Relaxed structures from a DFT study of these cases:
- N on O's site with added F near the interface of amorphous Al2O3 on amorphous InGaZnO4
- N on O's site near the interface of amorphous Al2O3 on amorphous InGaZnO4

They can include metastable forms and reference structures, such as a clean host or a free molecule. Learned potentials proposed many of the starting structures, and made any amorphous part.

A periodic cell (Al52FGa20In20NO157Zn20), relaxed in r2SCAN:
271
Lattice="11 0 0 0 11 0 0 0 25.6374" pbc="T T T"
Ga 8.343 3.676 0.199
O 7.6 9.47 0.299
O 0.278 9.884 0.265
Zn 6.803 0.193 0.638
In 2.588 3.912 0.553
Zn 3.587 0.482 0.665
O 5.758 7.186 0.77
O 9.015 5.27 0.97
Ga 5.709 5.256 1.053
In 10.978 6.082 1.058
In 3.594 7.51 1.125
In 9.436 9.052 1.129
O 5.832 3.181 1.192
O 1.403 7.665 1.151
O 3.864 5.374 1.374
O 9.025 2.63 1.583
Zn 10.94 2.823 1.648
O 3.085 2.135 1.674
O 3.331 9.796 1.654
O 0.377 0.913 1.753
Zn 1.475 9.59 1.872
O 5.606 0.259 2.212
O 0.89 4.422 2.188
O 9.748 7.409 2.498
Ga 5.778 2.035 2.569
O 6.477 5.499 2.827
Zn 8.563 5.655 2.805
O 8.867 10.367 2.767
O 4.406 7.782 3.127
Ga 10.496 0.169 3.181
Ga 2.923 1.957 3.469
Zn 8.817 2.78 3.474
O 0.512 9.63 3.532
In 4.311 9.941 3.52
O 1.257 6.661 3.802
O 7.119 1.908 3.865
O 4.656 2.681 3.929
In 6.306 7.368 3.946
Ga 10.899 7.893 3.872
Zn 5.032 4.703 3.976
Ga 1.326 4.798 3.973
O 9.286 4.486 4.207
O 1.647 2.906 4.343
O 9.975 1.418 4.399
Zn 3.115 7.021 4.425
O 3.125 0.422 4.456
O 3.22 5.073 4.57
O 6.155 9.471 4.619
In 7.809 10.972 4.58
O 8.11 7.028 4.913
O 3.178 8.731 5.321
Ga 5.911 2.386 5.47
O 6.266 4.2 5.464
Zn 0.102 2.502 5.596
O 10.812 7.969 5.713
O 5.359 6.687 5.785
O 0.737 4.658 5.897
In 8.217 5.079 5.853
O 9.084 10.181 6.065
Zn 1.513 8.879 6.18
O 6.971 1.103 6.264
In 2.727 3.861 6.277
Zn 3.025 0.752 6.429
In 5.008 8.606 6.431
O 4.33 2.395 6.628
In 8.82 8.209 6.605
Zn 0.196 6.27 6.733
O 1.631 2.168 7.043
O 4.551 10.569 7.117
O 9.91 2.232 7.198
Zn 5.622 5.253 7.201
O 9.317 6.28 7.355
In 10.264 0.036 7.601
O 6.975 8.75 7.615
O 1.216 10.11 7.645
O 7.452 4.352 7.726
O 3.801 4.764 7.827
O 1.555 7.263 7.756
In 6.64 10.888 7.923
O 4.289 8.193 8.42
Ga 4.391 2.455 8.507
In 8.175 2.503 8.46
Zn 3.188 6.53 8.477
In 0.328 2.983 8.64
O 10.089 8.918 8.748
O 8.502 0.306 8.773
O 6.125 1.861 8.805
Ga 3.955 10.094 8.832
Zn 8.456 5.514 8.976
Ga 0.939 8.522 8.96
O 3.406 0.956 9.083
O 5.838 5.978 9.197
O 10.963 1.058 9.495
O 9.545 3.923 9.514
In 6.232 8.021 9.492
O 1.633 4.009 9.848
O 5.626 10.103 9.774
O 2.455 9.512 9.905
Zn 1.716 0.457 9.965
O 4.436 3.365 10.24
O 8.094 7.015 10.253
Ga 9.616 8.069 10.337
Ga 4.706 5.211 10.422
O 3.178 6.369 10.496
O 0.314 7.293 10.469
Zn 6.088 1.832 10.744
O 8.01 1.944 10.736
In 9.417 0.305 10.782
Ga 2.719 3.106 11.092
N 3.063 9.254 11.255
F 0.506 10.18 11.328
In 1.18 5.537 11.468
O 9.026 9.399 11.504
O 2.13 1.481 11.575
In 9.244 3.32 11.585
Zn 4.798 10.354 11.701
Ga 3.994 7.536 11.832
O 5.293 5.987 12.032
Zn 7.308 6.41 12.122
O 5.599 8.575 12.096
O 5.167 1.153 12.212
O 0.075 3.78 12.194
O 2.825 4.392 12.36
O 8.012 4.688 12.446
O 10.077 1.165 12.641
Ga 1.721 9.228 12.633
Ga 0.916 1.294 12.922
O 0.238 8.32 13.316
Ga 9.46 8.945 13.267
Zn 4.317 4.752 13.443
O 3.01 7.784 13.374
O 8.023 7.754 13.414
O 0.576 5.713 13.548
Ga 5.931 1.822 13.734
O 1.588 10.733 13.734
Ga 6.429 8.647 13.805
O 7.755 2.177 13.865
O 5.806 3.683 13.868
Al 0.094 4.075 14.042
Al 7.651 4.039 14.069
O 6.435 10.417 14.148
O 0.945 2.498 14.27
Al 0.557 7.084 14.576
O 9.508 10.024 14.722
In 9.293 1.13 14.812
O 9.419 3.904 14.763
O 7.317 5.572 15.044
Al 3.53 7.59 15.144
O 4.039 5.772 15.154
O 5.585 7.704 15.218
O 3.242 9.377 15.45
O 5.328 1.483 15.483
Al 1.875 10.494 15.453
O 1.918 6.867 15.627
O 10.148 7.328 15.583
Al 6.309 0.029 15.776
O 3.04 3.458 15.789
Al 5.698 5.844 15.844
O 0.662 4.328 15.941
Al 8.566 6.568 15.939
Al 1.383 2.543 16.048
Al 2.393 5.133 16.029
O 7.924 0.39 16.345
O 2.197 0.98 16.284
Al 9.808 9.048 16.253
O 0.537 9.697 16.331
O 10.501 1.968 16.419
Al 4.563 2.833 16.421
O 8.119 8.29 16.358
Al 9.769 3.672 16.62
O 5.65 4.223 16.743
O 5.601 9.835 16.824
Al 6.478 8.282 17.021
O 8.903 5.257 17.12
Al 3.947 9.399 17.08
O 8.019 2.946 17.204
O 3.965 7.661 17.245
O 6.581 6.458 17.379
Al 7.225 4.489 17.566
Al 7.899 1.317 17.829
O 2.48 5.318 17.797
O 4.232 2.043 17.947
O 1.512 2.641 18.02
O 2.8 10.261 17.964
Al 1.052 9.675 18.059
Al 2.625 1.104 18.176
O 10.292 3.587 18.448
Al 2.773 6.972 18.365
O 10.125 9.179 18.39
O 1.349 8.008 18.507
O 6.448 0.683 18.615
Al 10.867 1.874 18.68
Al 1.178 4.373 18.651
O 0.82 0.274 18.823
O 9.29 0.925 18.827
O 6.783 8.576 18.752
O 0.117 5.787 18.904
Al 9.439 5.107 19.213
Al 7.214 6.87 19.18
Al 10.706 7.49 19.236
O 7.462 4.856 19.296
O 8.96 6.908 19.32
Al 5.072 1.632 19.488
Al 9.426 10.337 19.62
Al 6.33 10.121 19.674
O 3.335 1.002 19.948
O 4.662 9.412 19.874
O 3.455 6.799 19.97
O 1.925 4.266 20.327
O 0.45 1.972 20.45
O 5.947 2.966 20.404
O 5.956 6.493 20.382
O 7.931 10.127 20.481
Al 0.941 0.234 20.718
Al 6.141 4.748 20.808
Al 4.874 7.882 20.847
O 2.043 9.79 20.843
O 5.672 0.516 20.903
O 9.744 4.73 20.932
Al 3.716 10.515 20.913
O 0.115 7.545 20.963
O 10.407 10.394 21.05
Al 2.944 5.539 21.077
Al 1.326 3.039 21.48
Al 6.567 1.855 21.741
O 4.368 4.665 21.698
Al 0.02 5.832 21.786
Al 1.673 8.19 21.782
O 6.187 8.697 21.849
O 1.769 6.288 22.15
O 3.56 8.191 22.091
Al 7.612 9.597 22.141
O 8.243 2.343 22.23
O 7.195 4.89 22.311
Al 8.89 4.194 22.422
O 0.997 0.482 22.525
O 2.695 2.481 22.529
O 0.418 3.985 22.617
O 3.888 10.936 22.721
Al 10.614 10.222 22.856
Al 4.125 3.431 22.953
O 9.09 9.063 22.972
O 7.119 0.109 23.114
O 5.613 2.479 23.109
O 9.775 5.995 23.052
Al 2.479 0.85 23.305
O 0.789 8.871 23.285
Al 6.6 5.772 23.742
Al 4.167 7.928 23.696
Al 5.382 10.795 23.687
Al 8.476 1.39 23.756
O 5.042 6.453 23.769
Al 9.278 7.475 23.783
O 9.958 0.457 24.154
O 9.318 3.617 24.177
Al 0.102 3.866 24.315
O 7.604 7.158 24.276
O 5.332 9.159 24.396
O 4.052 3.482 24.722
O 2.841 8.061 24.823
O 2.149 0.503 24.965
Al 5.714 2.654 25.017
Al 1.059 8.397 25.025
O 5.176 0.824 25.143
O 7.485 1.927 25.149
O 6.679 4.57 25.097
O 1.056 5.065 25.187
O 10.292 7.658 25.231
Al 6.565 8.213 25.259
O 0.543 2.518 25.355
Al 0.43 0.702 25.508

A periodic cell (Al52FGa20In20NO157Zn20, charge -2), relaxed in r2SCAN:
271
Lattice="11 0 0 0 11 0 0 0 25.6374" pbc="T T T"
Ga 8.286 3.715 0.299
O 7.591 9.463 0.268
O 0.276 9.893 0.257
In 2.557 3.91 0.5
Zn 6.862 0.218 0.61
Zn 3.586 0.483 0.653
O 5.724 7.175 0.752
Ga 5.682 5.259 1.069
O 8.963 5.299 1.056
In 10.941 6.105 1.121
In 3.551 7.471 1.123
In 9.423 9.065 1.119
O 5.853 3.169 1.186
O 1.371 7.686 1.15
O 3.83 5.346 1.33
O 3.353 9.739 1.537
O 3.08 2.16 1.598
O 9.038 2.623 1.594
O 0.375 0.92 1.749
Zn 10.947 2.84 1.684
Zn 1.489 9.621 1.854
O 5.682 0.241 2.205
O 0.883 4.445 2.19
O 9.745 7.464 2.52
Ga 5.79 2.029 2.574
O 8.831 10.424 2.688
O 6.395 5.475 2.841
Zn 8.489 5.761 2.919
O 4.304 7.701 3.127
Ga 10.418 0.226 3.163
Ga 2.867 1.966 3.392
In 4.359 9.873 3.401
Zn 8.799 2.788 3.501
O 0.496 9.674 3.538
O 1.235 6.702 3.779
O 7.117 1.924 3.864
O 4.604 2.616 3.896
Ga 10.86 7.902 3.949
O 2.935 0.279 4.033
Zn 4.967 4.648 3.977
Ga 1.339 4.835 3.971
In 6.132 7.299 4.091
O 9.253 4.487 4.22
O 1.664 2.931 4.323
O 10.037 1.484 4.399
In 7.587 10.917 4.494
O 3.198 5.119 4.602
Zn 3.019 7.091 4.573
O 6.059 9.414 4.587
O 7.995 6.926 4.864
Zn 1.738 10.162 5.079
O 3.17 8.874 5.268
Ga 5.754 2.368 5.527
O 6.174 4.183 5.477
Zn 0.053 2.65 5.606
O 10.656 7.954 5.729
O 0.71 4.686 5.83
O 8.941 10.155 5.849
In 8.173 5 5.888
O 5.187 6.771 5.933
O 6.688 0.943 6.187
In 2.691 3.838 6.275
O 4.206 2.373 6.624
In 8.715 8.208 6.569
In 4.772 8.692 6.633
Zn 0.149 6.303 6.687
O 0.885 10.489 6.737
O 1.449 2.296 7.086
O 9.732 2.388 7.149
In 9.977 0.234 7.315
Zn 5.595 5.392 7.313
O 9.254 6.249 7.323
Zn 2.672 0.713 7.495
O 1.588 7.225 7.616
O 6.879 8.784 7.559
O 4.294 10.524 7.602
O 7.368 4.375 7.741
O 3.81 4.691 7.914
Ga 0.953 8.924 7.855
In 6.36 10.946 8.02
In 8.074 2.545 8.521
Ga 4.395 2.86 8.475
O 10.176 8.928 8.494
O 4.311 7.976 8.617
O 8.354 0.334 8.665
In 0.253 2.999 8.713
Zn 2.935 6.492 8.737
O 6.028 1.96 8.771
O 2.084 9.941 8.919
Zn 8.446 5.528 8.995
O 3.127 1.731 9.24
O 5.992 5.97 9.314
O 10.861 1.01 9.385
In 6.408 8.032 9.515
Ga 3.815 9.568 9.483
O 9.464 3.895 9.559
O 1.597 4.054 9.857
O 5.734 10.034 9.896
Zn 1.595 0.369 10.085
Ga 9.916 8.02 10.141
O 8.244 7.092 10.184
O 4.654 3.495 10.362
Ga 4.826 5.3 10.562
O 0.218 6.902 10.579
In 9.338 0.277 10.668
O 7.944 1.906 10.75
Zn 5.982 1.958 10.734
O 3.255 6.351 10.656
Ga 2.804 2.965 10.859
O 9.222 9.336 11.349
F 0.689 10.028 11.336
N 3.478 9.327 11.378
In 1.237 5.402 11.544
O 2.047 1.459 11.577
In 9.187 3.277 11.622
Ga 4.187 7.59 11.959
Zn 5.134 10.292 11.956
Zn 7.45 6.5 12.055
O 5.977 8.416 12.126
O 5.352 5.981 12.203
O 5.262 1.173 12.273
O 10.986 3.744 12.289
O 2.846 4.148 12.317
O 8 4.715 12.454
O 10.073 1.064 12.591
Ga 1.984 9.24 12.574
Ga 0.907 1.254 12.937
Ga 9.692 8.916 13.103
O 0.448 8.302 13.309
Zn 4.264 4.694 13.42
O 3.106 7.714 13.456
O 8.289 7.704 13.453
O 0.801 5.599 13.674
O 1.655 10.711 13.74
Ga 5.976 1.913 13.754
O 7.815 2.223 13.868
Ga 6.67 8.534 13.871
O 5.828 3.738 13.981
Al 0.103 4.033 14.084
Al 7.683 4.085 14.084
O 6.451 10.314 14.134
O 0.848 2.404 14.341
Al 0.699 7.062 14.555
O 9.568 9.994 14.599
In 9.349 1.104 14.77
O 9.439 3.952 14.82
O 7.372 5.572 15.09
O 4.07 5.738 15.193
Al 3.584 7.559 15.202
O 5.69 7.66 15.267
O 5.37 1.458 15.477
O 10.248 7.288 15.541
O 3.277 9.354 15.499
Al 1.903 10.459 15.453
O 1.97 6.862 15.724
Al 6.33 10.986 15.737
O 3.052 3.416 15.79
Al 5.736 5.798 15.85
Al 8.676 6.527 15.91
O 0.68 4.271 16.029
Al 2.419 5.102 16.043
Al 1.392 2.503 16.087
Al 9.86 9.007 16.08
O 7.954 0.368 16.295
O 2.208 0.941 16.311
O 8.196 8.249 16.344
O 0.533 9.689 16.347
Al 4.59 2.807 16.419
O 10.495 1.931 16.488
Al 9.799 3.655 16.651
O 5.676 4.191 16.778
O 5.646 9.81 16.828
Al 6.527 8.236 16.999
Al 3.987 9.384 17.122
O 8.047 2.938 17.217
O 8.95 5.255 17.161
O 4.022 7.642 17.273
O 6.609 6.417 17.417
Al 7.254 4.485 17.58
Al 7.933 1.289 17.793
O 2.519 5.276 17.82
O 4.255 2.01 17.945
O 1.536 2.612 18.044
O 2.816 10.231 17.996
Al 1.048 9.646 18.084
Al 2.639 1.073 18.191
Al 2.799 6.944 18.356
O 10.318 3.572 18.481
O 1.387 7.982 18.525
O 10.197 9.156 18.52
O 6.483 0.667 18.598
Al 1.184 4.353 18.645
Al 10.874 1.845 18.663
O 6.823 8.557 18.735
O 0.841 0.26 18.837
O 9.298 0.892 18.83
O 0.14 5.784 18.913
Al 9.462 5.104 19.207
Al 7.231 6.85 19.184
O 7.492 4.815 19.319
Al 10.726 7.489 19.259
O 8.974 6.891 19.353
Al 5.104 1.616 19.486
Al 6.345 10.098 19.634
Al 9.433 10.319 19.654
O 4.68 9.371 19.861
O 3.341 0.997 19.953
O 3.465 6.776 19.976
O 1.912 4.254 20.341
O 5.986 2.907 20.444
O 5.965 6.453 20.371
O 0.443 1.957 20.456
O 7.922 10.115 20.49
Al 0.945 0.225 20.726
Al 6.166 4.701 20.797
Al 4.886 7.846 20.845
O 5.643 0.464 20.864
O 9.768 4.742 20.936
O 2.056 9.787 20.861
Al 3.749 10.508 20.898
O 0.123 7.531 20.995
Al 2.948 5.518 21.075
O 10.4 10.409 21.089
Al 1.314 3.024 21.484
O 4.378 4.637 21.674
Al 6.599 1.731 21.802
Al 0.031 5.829 21.8
Al 1.682 8.19 21.795
O 6.204 8.626 21.856
O 3.563 8.177 22.088
O 8.274 2.361 22.23
O 1.781 6.264 22.166
Al 7.581 9.604 22.151
O 7.205 4.89 22.316
Al 8.892 4.21 22.398
O 0.996 0.487 22.535
O 2.696 2.478 22.524
O 0.397 3.955 22.637
O 3.885 10.93 22.72
Al 4.143 3.411 22.93
Al 10.603 10.242 22.879
O 7.022 0.125 23.03
O 9.069 9.082 23.002
O 5.629 2.47 23.114
O 9.771 5.964 23.084
Al 2.484 0.848 23.297
O 0.774 8.875 23.292
Al 6.59 5.765 23.74
Al 4.152 7.895 23.695
Al 5.363 10.778 23.701
Al 8.667 1.676 23.843
O 5.024 6.418 23.751
Al 9.262 7.475 23.785
O 9.993 0.521 24.187
O 9.303 3.528 24.205
Al 0.092 3.887 24.335
O 7.59 7.149 24.276
O 5.307 9.136 24.392
O 4.055 3.481 24.698
O 2.809 7.997 24.8
O 2.148 0.511 24.956
Al 5.707 2.641 25.01
Al 1.042 8.383 25.029
O 5.177 0.818 25.148
O 6.682 4.576 25.105
O 7.488 1.931 25.163
O 0.999 5.11 25.199
O 10.268 7.658 25.236
Al 6.546 8.205 25.261
O 0.573 2.549 25.372
Al 0.445 0.72 25.517

A periodic cell (Al52FGa20In20NO157Zn20, charge +2, net moment 2 μB), relaxed in r2SCAN:
271
Lattice="11 0 0 0 11 0 0 0 25.6374" pbc="T T T"
O 7.578 9.496 0.209
O 0.269 9.929 0.233
Ga 8.303 3.775 0.296
In 2.58 3.965 0.488
O 5.691 7.198 0.629
Zn 6.983 0.272 0.698
Zn 3.55 0.541 0.674
Ga 5.702 5.318 1.048
In 9.408 9.1 1.039
O 8.975 5.344 1.096
In 3.574 7.527 1.083
O 1.388 7.734 1.137
O 5.846 3.249 1.154
In 10.947 6.16 1.157
O 3.849 5.39 1.341
O 3.094 2.21 1.639
O 9.084 2.675 1.584
Zn 10.982 2.917 1.616
O 3.316 9.845 1.63
O 0.415 0.995 1.733
Zn 1.442 9.658 1.834
O 0.939 4.485 2.161
O 5.798 0.294 2.35
O 8.751 10.659 2.401
Ga 5.739 2.128 2.532
O 9.609 7.579 2.542
O 6.403 5.581 2.837
Ga 10.32 0.356 3.041
Zn 8.459 5.836 2.958
O 4.295 7.722 3.081
Ga 2.809 2.052 3.425
Zn 8.796 2.935 3.462
O 0.339 9.772 3.463
In 4.241 9.909 3.516
O 1.004 6.751 3.692
O 7.113 2.134 3.779
O 4.564 2.739 3.866
Zn 4.948 4.735 3.862
Ga 1.299 4.915 3.939
Ga 10.703 8.029 3.971
In 7.337 10.937 4.063
O 9.404 4.561 4.244
Zn 2.836 7.152 4.204
In 6.052 7.345 4.242
O 2.918 0.437 4.259
O 10.066 1.531 4.441
O 1.631 3.053 4.38
O 3.194 5.235 4.541
O 6.004 9.401 4.469
O 7.932 6.872 4.998
Zn 1.529 10.246 4.975
O 2.865 8.862 5.073
Ga 5.733 2.464 5.409
O 8.713 10.098 5.44
O 6.229 4.255 5.466
Zn 0.036 3.045 5.593
O 10.664 8.209 5.79
O 6.564 0.931 5.874
O 0.821 4.965 5.87
In 8.37 4.965 5.998
O 5.048 6.89 6.089
In 2.728 4.077 6.301
In 9.683 0.651 6.395
In 8.635 8.256 6.521
O 4.14 2.469 6.565
O 0.733 10.847 6.646
Zn 0.303 6.584 6.728
Zn 2.697 0.973 6.906
O 9.577 2.839 6.945
In 3.789 8.319 6.863
Zn 5.664 5.347 7.041
O 4.141 10.446 7.138
O 1.438 2.587 7.152
O 9.437 6.336 7.366
O 1.701 7.712 7.621
In 6.377 10.854 7.573
Ga 0.724 9.33 7.74
O 7.029 8.83 7.754
O 7.307 4.658 7.89
O 4.026 4.678 7.998
O 8.429 0.531 8.088
Ga 4.396 2.678 8.479
In 8.041 2.683 8.516
O 6.077 1.95 8.587
O 10.096 9.139 8.657
In 0.219 3.168 8.758
O 3.28 1.218 8.981
Zn 8.631 5.616 9.014
O 4.123 8.361 8.977
Ga 3.833 10.308 8.998
O 1.92 9.926 9.1
Zn 2.172 7.786 9.633
In 6.26 8.27 9.589
O 5.628 10.49 9.649
O 10.864 1.323 9.688
O 9.436 3.906 9.656
Ga 4.172 5.231 9.772
Zn 1.602 0.644 9.939
In 9.34 10.965 9.919
O 1.731 3.994 9.997
O 5.657 6.273 10.204
O 8.284 7.139 10.202
Ga 9.961 7.982 10.153
O 4.447 3.437 10.278
O 0.454 6.978 10.405
Zn 6.091 1.28 10.485
O 8.029 1.551 10.554
O 3.108 6.415 10.834
Ga 2.88 3.026 11.211
F 2.427 9.184 11.371
O 9.758 9.442 11.355
O 2.173 1.393 11.648
In 1.137 5.333 11.59
In 9.206 2.825 11.706
Ga 4.637 7.093 11.684
O 5.619 8.659 11.692
Zn 7.602 6.21 11.885
O 5.255 1.195 12.233
O 0.045 3.552 12.303
O 8.169 4.502 12.423
Zn 5.311 10.346 12.44
O 2.9 4.294 12.539
O 10.082 1.059 12.784
Ga 0.853 1.53 12.924
Ga 1.546 9.478 12.886
O 5.749 6.376 12.97
Ga 9.512 8.966 13.141
O 8.165 7.722 13.174
O 0.327 8.257 13.395
Zn 4.401 4.802 13.523
O 0.509 5.646 13.595
O 3.697 7.792 13.616
Ga 5.97 1.992 13.711
O 7.807 2.151 13.803
Ga 6.46 8.025 13.802
N 3.297 9.037 13.767
O 1.429 10.912 13.934
O 5.905 3.782 14.04
Al 0.086 4.022 14.134
Al 7.78 4.045 14.087
O 6.222 9.89 14.127
O 1.065 2.566 14.361
Al 0.585 6.991 14.654
O 9.487 9.904 14.692
In 9.328 1.036 14.819
O 9.455 3.797 14.876
O 7.488 5.554 15.102
O 3.247 9.267 15.122
O 5.323 1.34 15.355
O 4.146 5.649 15.39
O 5.698 7.528 15.484
O 2.051 6.809 15.569
Al 3.779 7.414 15.573
Al 1.91 10.506 15.646
O 10.226 7.208 15.708
Al 6.207 10.808 15.666
O 3.12 3.395 15.855
Al 5.863 5.627 15.914
O 0.714 4.315 16.038
Al 1.444 2.543 16.104
Al 2.465 5.04 16.085
Al 8.66 6.451 16.133
O 7.818 0.272 16.232
Al 9.83 8.952 16.198
O 2.288 1.02 16.311
O 0.535 9.613 16.333
Al 4.625 2.687 16.418
O 8.19 8.191 16.421
O 10.572 1.873 16.466
Al 9.787 3.53 16.705
O 5.771 4.03 16.804
O 5.54 9.702 16.858
Al 6.55 8.177 17.04
O 8.086 2.769 17.267
O 8.94 5.099 17.253
O 3.906 7.656 17.39
O 6.67 6.312 17.468
O 2.756 10.13 17.615
Al 7.286 4.28 17.698
Al 7.89 1.108 17.792
O 2.504 5.242 17.847
O 4.321 1.883 17.937
Al 4.213 9.309 17.938
O 1.567 2.589 18.056
Al 1.021 9.572 18.064
Al 2.656 1.048 18.161
O 10.165 9.087 18.446
O 10.345 3.492 18.508
Al 2.712 6.856 18.456
Al 10.905 1.772 18.649
O 1.366 7.949 18.586
O 6.495 0.491 18.679
O 9.347 0.781 18.735
Al 1.169 4.297 18.671
O 0.913 0.196 18.796
O 6.758 8.459 18.789
O 0.132 5.738 18.893
Al 9.477 5.025 19.243
Al 7.221 6.74 19.227
Al 10.695 7.422 19.284
O 7.498 4.702 19.4
O 8.96 6.821 19.355
Al 5.129 1.475 19.499
Al 9.479 10.271 19.639
O 4.561 9.316 19.684
O 3.349 0.842 19.892
Al 6.394 9.942 19.853
O 3.467 6.719 20.023
O 0.472 1.899 20.432
O 1.893 4.237 20.361
O 5.952 6.354 20.399
O 5.991 2.773 20.464
O 8.015 10.165 20.535
Al 0.998 0.182 20.708
Al 6.154 4.586 20.829
Al 4.871 7.735 20.819
O 2.072 9.737 20.834
O 5.575 0.325 20.91
O 9.8 4.693 20.962
O 0.123 7.466 21.004
O 10.477 10.328 21.044
Al 3.762 10.434 20.997
Al 2.958 5.449 21.128
Al 1.3 2.983 21.488
O 6.231 8.762 21.489
O 4.388 4.54 21.66
Al 6.614 1.639 21.835
Al 0.071 5.777 21.841
Al 1.67 8.171 21.791
O 3.623 8.29 22.03
O 8.275 2.335 22.25
O 1.835 6.287 22.195
Al 7.612 9.613 22.172
O 7.197 4.841 22.319
Al 8.877 4.186 22.402
O 1.005 0.464 22.516
O 2.695 2.439 22.499
O 0.465 3.981 22.646
O 3.87 10.934 22.784
Al 4.146 3.336 22.93
Al 10.619 10.239 22.86
O 7.005 0.101 23.027
O 9.09 9.08 22.997
O 5.614 2.37 23.136
O 9.793 5.938 23.102
Al 2.464 0.847 23.315
O 0.78 8.865 23.277
O 5.033 6.465 23.548
Al 6.584 5.779 23.701
Al 4.152 7.933 23.656
Al 9.289 7.463 23.771
Al 5.359 10.85 23.764
Al 8.712 1.723 23.875
O 10.013 0.54 24.175
O 9.324 3.546 24.201
O 7.583 7.185 24.184
Al 0.109 3.952 24.335
O 5.365 9.142 24.26
O 4.067 3.482 24.687
O 2.834 8.063 24.781
O 2.143 0.533 24.971
Al 5.719 2.643 25.024
Al 1.048 8.409 25.017
O 6.704 4.634 25.089
O 7.508 1.965 25.179
O 1.004 5.171 25.211
O 10.276 7.671 25.232
Al 6.565 8.24 25.199
O 5.205 0.821 25.253
O 0.6 2.592 25.338
Al 0.441 0.759 25.498
